Relaxed structures: amorphous La80Zr13Hf7 oxide

A learned potential made each cell by melting and quenching, and DFT then relaxed it at 0 K.

A cell of the glass, with its volume free (Hf3La30O61Zr5), relaxed in r2SCAN+rVV10:
99
Lattice="11.6637 0 0 0 11.6637 0 0 0 11.6637" pbc="T T T"
O 8.191 3.501 0.307
La 4.369 5.897 0.465
O 7.462 6.838 0.492
O 3.065 7.903 0.538
O 0.653 9.57 0.504
O 9.897 11.591 0.548
O 11.076 2.559 0.825
La 0.752 0.314 0.936
Zr 6.604 2.459 1.059
Zr 7.991 11.07 1.072
La 9.281 5.32 1.394
O 2.467 4.645 1.544
O 5.101 1.031 1.593
O 6.143 10.099 1.55
O 3.007 10.861 1.562
Zr 2.26 9.002 2.015
La 3.407 2.506 2.103
O 0.806 7.507 2.22
O 7.924 1.19 2.27
La 7.143 8.078 2.539
O 5.657 3.469 2.569
O 5.176 6.615 2.554
O 8.693 10.053 2.705
O 1.114 1.667 2.909
O 9.254 7.11 3.007
O 11 4.703 3.134
La 10.534 2.511 3.246
O 8.41 4.098 3.309
La 4.669 10.977 3.364
La 10.728 8.967 3.546
La 1.301 5.682 3.551
O 3.668 8.631 3.578
O 1.192 10.08 3.56
Zr 6.703 3.771 4.276
La 8.228 0.144 4.391
O 3.667 1.591 4.353
Hf 4.739 6.88 4.513
O 10.607 0.477 4.682
O 6.757 7.335 4.742
O 6.417 10.504 4.805
La 1.47 0.446 4.899
O 5.179 4.949 4.996
La 9.568 5.657 5.036
O 2.867 6.291 5.143
O 11.646 7.356 5.064
O 6.662 2.02 5.25
O 9.498 9.769 5.547
La 2.275 8.733 5.627
O 3.362 10.783 5.652
O 10.095 3.317 5.796
La 3.518 3.489 5.859
O 1.302 3.836 5.863
O 7.598 4.631 5.976
La 7.478 8.85 6.313
O 0.468 10.183 6.438
O 4.779 7.758 6.525
La 5.142 0.372 6.563
Hf 10.459 11.338 6.678
O 9.066 7.03 6.844
O 8.554 0.424 6.867
O 0.147 1.226 7.124
La 8.128 2.74 7.253
Zr 11.515 3.353 7.262
La 11.06 8.145 7.321
La 6.289 5.959 7.459
O 3.661 1.877 7.559
O 11.364 5.455 7.692
O 6.05 10.18 7.668
O 4.303 4.706 7.818
O 1.967 7.952 7.919
La 2.135 5.674 8.098
O 9.853 10.238 8.33
O 6.393 1.381 8.436
La 4.189 8.879 8.694
O 9.955 3.239 8.774
O 7.068 4.273 8.777
La 1.813 0.912 8.938
O 1.307 3.318 8.882
O 7.726 7.452 8.999
La 7.492 11.124 9.112
La 9.587 5.704 9.239
La 5.103 3.09 9.316
O 3.342 10.906 9.451
O 10.952 7.735 9.717
O 5.183 7.069 10.083
O 11.613 0.473 10.257
O 5.811 9.725 10.275
O 2.326 5.645 10.416
La 10.566 9.956 10.546
Hf 6.894 8.023 10.636
La 9.629 1.99 10.897
La 1.157 3.741 11.249
O 8.284 9.625 11.162
O 7.159 0.803 11.287
O 10.883 5.349 11.268
La 0.868 7.196 11.402
O 2.424 1.655 11.479
La 4.531 11.26 11.481
O 5.106 3.409 11.605

A cell of the glass, with its volume free (Hf2La32O62Zr5), relaxed in r2SCAN+rVV10:
101
Lattice="11.7338 0 0 0 11.7338 0 0 0 11.7338" pbc="T T T"
O 5.313 7.95 0.039
Zr 9.266 10.49 0.03
O 1.464 1.37 0.234
O 9.754 6.362 0.387
O 11.043 9.369 0.422
O 2.151 9.793 0.77
O 7.614 2.257 0.949
O 0.934 4.761 0.885
O 4.021 2.608 0.981
O 10.348 3.452 1.021
O 8.161 9.139 1.09
La 5.912 9.952 1.055
O 9.77 0.358 1.161
La 4.905 5.708 1.346
La 8.144 4.451 1.442
La 3.079 0.241 1.6
O 2.957 7.043 1.886
La 0.114 2.223 2.184
Zr 0.575 9.636 2.171
O 7.211 6.658 2.288
La 9.641 7.719 2.269
O 0.809 11.597 2.456
Hf 1.462 5.785 2.573
O 0.238 7.434 2.569
O 5.852 4.034 2.796
O 4.956 0.812 2.973
La 8.3 1.253 3.026
O 3.135 4.604 2.96
Zr 4.262 2.79 3.051
O 5.091 9.328 3.134
O 10.655 9.622 3.411
O 2.28 2.002 3.451
O 8.548 3.731 3.629
O 0.301 4.283 3.659
O 1.76 9.568 3.89
O 7.565 10.679 3.953
O 10.439 1.517 4.135
La 6.874 8.129 4.101
La 3.462 8.11 4.411
O 1.805 6.383 4.648
O 9.274 7.678 4.738
La 1.285 0.2 4.808
O 7.048 1.686 5.029
La 5.474 11.455 5
La 10.236 3.633 5.144
La 6.472 4.298 5.133
O 4.278 3.113 5.164
La 2.113 4.063 5.194
La 0.152 8.196 5.163
La 9.27 10.211 5.365
O 5.777 6.656 5.485
O 3.278 0.054 6.012
O 4.815 9.245 5.99
O 11.489 10.69 6.069
O 0.946 2.242 6.52
O 8.444 4.574 6.508
O 2.071 8.496 6.485
O 11.64 5.078 6.843
O 7.534 8.788 6.804
La 9.009 6.881 7.018
La 7.712 1.828 7.185
Zr 5.657 7.874 7.349
O 8.878 11.509 7.309
O 11.049 7.936 7.433
O 5.786 0.426 7.484
La 3.968 1.977 7.481
O 5.88 3.556 7.493
O 10.21 2.55 7.744
La 11.153 0.347 7.836
La 3.147 10.077 7.763
Zr 0.33 3.547 8.009
O 2.345 4.249 8.021
La 1.586 6.726 7.963
O 3.908 6.957 8.084
O 6.691 6.508 8.53
O 1.727 0.121 8.701
O 5.348 9.314 8.758
La 7.233 10.604 8.841
La 7.994 4.417 8.97
La 4.756 5.034 9.137
O 9.326 6.473 9.293
O 7.617 2.057 9.575
O 1.695 8.931 9.561
O 4.206 2.691 9.73
La 10.872 8.15 9.825
O 0.137 3.421 10.053
O 8.729 9.161 10.092
O 10.54 11.423 10.118
O 0.48 6.28 10.195
O 9.297 4.13 10.665
La 1.07 11.112 10.752
La 7.51 7.258 10.898
La 9.484 1.869 11.032
La 2.39 3.367 11.106
O 6.518 5.068 11.136
O 3.551 5.526 11.084
La 5.834 1.698 11.228
O 7.486 11.384 11.189
Hf 11.043 4.962 11.328
La 2.922 7.839 11.313
O 4.583 11.479 11.666

A cell of the glass, with its volume free (Hf3La30O61Zr5), relaxed in r2SCAN+rVV10:
99
Lattice="11.6667 0 0 0 11.6667 0 0 0 11.6667" pbc="T T T"
La 0.623 7.967 0.114
O 4.836 9.62 0.103
O 8.603 4.489 0.32
O 2.988 6.942 0.273
O 11.221 3.465 0.587
O 0.316 0.538 0.771
La 9.994 10.886 0.786
La 6.173 11.511 0.763
O 4.376 4.006 1.14
O 4.181 1.268 1.249
O 6.361 7.05 1.355
La 2.461 11.361 1.446
La 6.552 4.721 1.529
Zr 2.791 5.234 1.641
La 10.289 5.508 1.598
O 1.904 9.172 1.615
O 10.571 8.89 1.734
O 9.53 1.178 1.989
La 4.146 8.276 2.201
O 0.978 6.303 2.304
La 0.055 2.188 2.448
O 7.589 10.443 2.409
O 4.648 10.632 2.667
O 2.052 3.708 2.845
La 8.166 8.149 2.863
O 3.973 6.011 3.098
O 8.165 5.711 3.161
La 4.022 2.353 3.344
O 1.796 0.864 3.474
La 0.551 8.703 3.539
O 10.687 4.336 3.671
O 5.928 3.812 3.795
O 5.991 8.319 3.838
Hf 6.029 10.433 4.045
La 8.956 0.128 4.099
O 10.347 7.319 4.117
O 6.565 0.743 4.203
O 2.756 8.535 4.238
La 1.074 5.158 4.565
O 11.024 10.588 4.73
La 5.766 6.049 4.799
Zr 9.316 5.598 4.904
O 7.977 9.859 4.968
La 6.803 2.619 5.665
O 8.103 7.075 5.66
O 4.982 10.205 5.734
La 0.984 0.469 5.772
O 4.1 2.128 5.765
O 9.034 1.434 6.014
O 1.019 2.963 6.003
O 8.562 4.155 6.032
La 9.999 8.72 6.124
O 11.036 5.556 6.341
O 0.674 8.204 6.284
La 3.101 8.576 6.359
O 2.294 5.958 6.453
O 5.148 7.262 6.749
O 5.635 4.541 6.917
La 6.714 9.054 7.02
La 10.531 3.231 7.104
La 4.473 0.262 7.306
La 3.097 3.707 7.287
O 2.233 10.982 7.362
O 6.809 0.859 7.584
O 11.065 0.858 7.578
Zr 0.613 6.691 7.681
O 8.833 10.174 7.701
Zr 8.903 0.581 7.941
O 10.501 7.524 8.347
Hf 5.716 6.057 8.374
O 5.06 9.94 8.511
O 7.279 7.474 8.71
O 4.179 2.053 8.776
O 8.617 2.38 8.817
O 1.395 5.1 8.873
O 1.912 7.679 9.145
La 6.383 2.812 9.166
O 4.205 4.759 9.189
O 10.463 3.954 9.375
La 0.605 0.236 9.623
O 6.923 5.006 9.613
La 9.086 5.87 9.718
O 4.634 7.256 9.677
La 9.501 9.312 9.741
O 1.307 2.398 9.918
La 3.443 9.545 9.939
O 9.771 0.177 9.965
Zr 2.957 6.094 10.045
Hf 0.422 4.126 10.498
O 11.613 9.81 10.623
O 2.756 11.649 10.687
La 3.459 2.408 10.987
La 6.567 8.14 11.02
O 11.333 5.959 11.119
La 9.175 2.377 11.209
O 8.924 7.541 11.246
O 7.769 10.19 11.212
O 6.808 1.967 11.289
O 2.261 4.536 11.358

A cell of the glass, with its volume free (Hf3La30O61Zr5), relaxed in r2SCAN+rVV10:
99
Lattice="11.8088 0 0 0 11.8088 0 0 0 11.8088" pbc="T T T"
La 7.447 2.553 0.033
O 10.804 7.329 0.119
O 3.605 6.92 0.232
O 4.147 10.573 0.167
O 5.087 2.534 0.45
O 6.659 9.135 0.396
La 1.638 10.895 0.42
O 6.432 0.169 0.528
O 7.473 4.898 0.529
O 2.827 1.111 0.687
O 2.464 4.246 0.9
La 9.292 11.666 1.573
Zr 5.772 10.372 1.784
O 8.707 7.494 2.232
O 8.272 1.885 2.291
La 11.12 8.089 2.341
La 3.316 2.473 2.41
O 11.099 0.931 2.544
O 5.182 5.302 2.458
O 1.185 6.73 2.459
La 3.603 7.043 2.564
La 7.604 5.365 2.725
O 1.407 10.228 2.692
O 4.794 0.043 2.923
O 7.452 10.739 2.885
O 4.791 9.035 3.124
O 10.378 10.237 3.309
O 10.221 4.565 3.846
Hf 0.21 11.418 3.804
O 2.007 0.9 3.966
La 9.872 2.347 3.99
O 4.723 2.531 4.15
La 8.361 8.957 4.185
La 3.296 10.703 4.178
La 6.597 1.207 4.255
O 7.34 3.741 4.549
La 0.571 5.482 4.509
O 6.965 6.876 4.624
O 10.557 7.257 4.556
O 3.907 6.632 4.87
La 5.044 4.553 4.989
O 2.108 3.718 5.222
O 11.602 1.25 5.344
Zr 5.353 7.98 5.531
O 0.728 10.473 5.534
O 8.703 1.04 5.599
La 8.821 5.182 5.72
Zr 1.679 1.866 5.827
O 6.611 9.625 5.798
O 3.882 9.416 6.06
O 9.577 9.17 6.21
O 1.085 7.045 6.258
O 11.073 5.194 6.537
O 5.915 1.226 6.646
Zr 10.808 7.434 6.605
O 2.927 0.544 6.824
La 10.418 11.334 6.787
O 5.926 7.286 7.245
O 4.886 4.568 7.306
La 1.854 9.055 7.293
O 9.027 6.764 7.522
La 5.045 11.014 7.499
O 8.625 3.909 7.625
La 7.906 1.654 7.832
La 7.845 8.797 7.809
O 1.285 2.309 7.898
La 2.536 5.477 7.983
O 11.508 8.541 8.087
O 10.221 1.534 8.334
O 8.452 11.137 8.272
La 4.716 2.591 8.507
La 10.953 3.801 8.455
La 6.784 5.486 8.547
O 0.099 11.222 8.638
Hf 1.898 0.38 8.729
O 2.884 7.452 8.815
O 3.014 10.508 8.891
O 5.922 9.631 9.094
O 0.839 5.087 9.639
O 5.842 0.68 9.699
O 6.528 3.483 9.69
O 3.531 4.237 9.815
O 3.318 1.349 9.865
O 8.752 8.765 10.098
Zr 10.777 0.834 10.175
La 11.086 9.025 10.258
O 6.101 6.647 10.389
La 4.257 8.547 10.386
La 7.414 10.792 10.473
O 0.99 0.716 10.583
O 11.103 2.746 10.613
La 1.744 2.992 10.907
O 8.896 0.897 11.04
O 1.447 8.773 11.306
Hf 4.593 0.725 11.435
La 1.295 6.415 11.631
O 10.866 10.913 11.636
La 4.887 4.941 11.693
La 8.078 7.318 11.74

A cell of the glass, with its volume free (Hf2La32O62Zr5), relaxed in r2SCAN+rVV10:
101
Lattice="11.762 0 0 0 11.762 0 0 0 11.762" pbc="T T T"
Zr 8.828 4.681 0.046
O 6.886 10.971 0.051
La 11.514 11.051 0.229
O 4.289 9.07 0.297
O 6.111 1.928 0.414
O 4.264 4.067 0.491
La 2.465 2.09 0.698
O 7.074 5.679 0.828
O 9.79 0.67 1.111
O 8.859 8.286 1.145
La 5.054 11.589 1.225
O 8.369 3.16 1.278
O 1.213 3.965 1.308
O 9.822 5.649 1.731
La 8.428 10.489 1.795
O 0.794 0.88 2.042
La 10.704 2.632 2.03
La 5.936 3.579 1.984
O 1.307 9.816 2.086
Hf 7.905 6.91 2.297
O 3.993 1.653 2.376
O 3.996 6.326 2.39
La 11.156 8.155 2.381
La 3.174 8.554 2.564
O 10.623 10.446 2.672
O 6.461 8.189 2.88
O 6.797 11.67 3.051
La 2.283 4.629 3.199
O 1.112 6.742 3.189
O 4.493 10.328 3.346
Zr 0.624 11.218 3.462
O 7.367 5.402 3.711
O 9.291 7.419 3.735
O 0.013 3.916 3.852
O 4.869 3.976 4.222
La 9.836 5.138 4.177
O 8.966 2.825 4.295
Zr 6.325 9.847 4.255
O 8.324 10.024 4.368
La 3.97 0.765 4.498
La 5.256 6.494 4.516
O 11.319 0.692 4.799
La 9.028 0.461 4.875
O 2.423 2.526 4.946
O 2.102 11.121 4.886
O 3.328 7.895 5.025
O 11.63 9.122 5.1
La 6.947 3.474 5.353
La 1.139 7.149 5.636
O 6.266 8.338 5.756
O 5.742 11.062 5.815
La 0.324 2.793 5.875
La 9.317 8.52 5.898
O 10.627 6.382 5.969
O 5.23 1.861 6.394
O 1.707 4.911 6.418
La 3.721 3.659 6.506
O 5.055 5.529 6.644
O 7.963 1.569 6.698
La 0.417 10.849 6.746
La 4.102 9.389 6.777
O 9.763 10.868 6.766
O 7.729 4.481 7.279
Hf 6.308 0.418 7.491
O 0.848 1.289 7.685
O 10.362 3.499 7.781
O 0.97 7.27 8.139
O 8.91 7.545 8.139
O 2.231 10.202 8.097
La 10.619 5.848 8.219
La 6.461 6.615 8.239
Zr 8.414 2.894 8.302
O 4.765 11.273 8.386
O 7.491 10.753 8.53
O 4.526 8.138 8.575
Zr 9.473 11.109 8.802
O 3.217 3.061 8.887
La 2.709 5.598 8.863
La 2.796 0.647 9.035
O 6.71 1.751 9.007
O 11.236 10.049 8.977
O 9.587 1.306 9.271
La 11.659 2.562 9.602
O 0.657 4.758 9.648
O 5.003 5.396 9.72
La 1.41 8.744 9.79
La 5.641 9.75 10.141
O 8 3.722 10.161
La 5.195 3.102 10.277
O 6.802 7.796 10.348
La 9.144 8.237 10.535
O 9.926 6.04 10.589
O 1.023 0.85 10.808
O 2.39 6.715 10.845
O 9.411 10.643 10.833
O 3.865 0.823 11.059
La 8.12 1.316 11.354
O 10.609 3.514 11.584
O 11.582 8.387 11.63
La 0.315 5.697 11.734
La 4.769 6.588 11.759

A cell of the glass, with its volume free (Hf3La30O61Zr5), relaxed in r2SCAN+rVV10:
99
Lattice="11.6685 0 0 0 11.6685 0 0 0 11.6685" pbc="T T T"
Hf 6.913 1.467 0.078
La 3.823 0.211 0.155
O 0.763 3.865 0.217
O 8.802 0.825 0.265
O 3.579 2.762 0.385
La 5.172 4.47 0.455
Zr 6.218 7.666 0.554
O 1.186 0.842 0.709
O 10.503 6.221 0.878
O 5.326 9.446 1.028
O 7.193 5.887 1.066
O 1.784 8.463 1.093
O 4.487 6.72 1.198
O 7.924 8.532 1.383
O 10.327 10.33 1.431
O 6.969 3.064 1.461
La 8.878 4.324 1.519
O 5.8 0.719 1.559
O 10.541 2.313 1.915
La 1.941 2.845 1.988
La 0.965 10.527 2.09
Zr 9.779 0.459 2.19
La 0.696 6.733 2.574
La 3.707 8.748 2.585
La 6.861 10.452 2.556
O 3.19 11.159 2.583
O 4.063 4.009 3.053
O 8.216 0.715 3.278
O 0.872 4.495 3.391
La 8.118 6.957 3.379
O 5.808 7.587 3.496
La 5.948 2.368 3.586
O 2.859 6.819 3.636
Zr 4.657 5.834 3.824
O 0.967 8.877 3.848
O 11.034 11.625 3.828
O 10.431 7.138 3.878
O 9.19 4.562 4.148
O 6.477 4.854 4.141
La 10.943 3.006 4.168
O 8.234 9.277 4.222
O 1.481 1.613 4.598
O 6.075 11.375 4.635
O 4.125 9.331 4.857
La 10.463 9.264 4.912
La 3.641 11.61 4.99
O 7.318 2.582 5.4
O 4.361 2.074 5.574
La 2.677 3.681 5.679
La 6.281 8.994 5.676
Hf 0.304 0.373 5.81
Hf 7.699 4.514 5.764
O 4.112 5.803 5.762
O 8.044 6.578 5.792
La 2.458 8.102 5.847
La 8.108 0.463 5.857
La 10.661 5.893 5.883
O 10.347 1.732 5.986
O 0.387 3.904 6.213
O 1.653 10.575 6.169
O 0.907 6.725 6.632
O 10.426 10.895 6.613
O 10.095 7.981 7.049
O 9.417 4.143 7.099
O 7.589 10.13 7.322
O 0.912 1.313 7.522
O 4.379 11.196 7.536
Zr 11.142 2.788 7.633
O 6.795 4.768 7.646
O 5.871 7.881 7.629
O 3.581 3.726 7.855
O 7.403 1.35 7.995
La 5.062 1.706 8.074
La 4.773 5.842 8.115
La 8.201 7.363 8.173
O 2.5 8.416 8.379
La 0.218 7.86 8.614
La 2.303 10.963 8.583
La 9.367 10.935 8.741
O 10.035 1.633 9.039
La 8.176 3.286 9.032
O 0.097 3.801 9.308
La 5.79 9.835 9.25
O 3.192 1.244 9.609
O 9.985 6.6 9.7
O 11.099 9.793 9.803
La 2.47 3.489 9.945
O 8.183 9.111 9.939
O 3.884 5.3 10.275
O 5.608 7.616 10.342
O 1.063 6.48 10.373
O 3.548 10.05 10.391
O 5.953 0.2 10.501
O 6.355 2.984 10.467
Zr 11.17 5.297 10.817
La 3.056 7.696 10.827
La 11.095 1.93 11.144
O 9.571 3.82 11.067
La 9.77 8.567 11.559
